Relaxed crystal structures

Mn4Au5Sn4 (P-43m), relaxed in r2SCAN:
{"group": "P-43m", "cell": {"a": 6.449}, "sites": [["Mn", "4e", 0.2483, 0.2483, 0.2483], ["Sn", "4e", 0.7571, 0.7571, 0.7571], ["Au", "1a", 0, 0, 0], ["Au", "3c", 0, 0.5, 0.5], ["Au", "1b", 0.5, 0.5, 0.5]]}

MnAu2Zn (Fm-3m), relaxed in r2SCAN:
{"group": "Fm-3m", "cell": {"a": 6.353}, "sites": [["Mn", "4a", 0, 0, 0], ["Zn", "4b", 0.5, 0.5, 0.5], ["Au", "8c", 0.25, 0.25, 0.25]]}
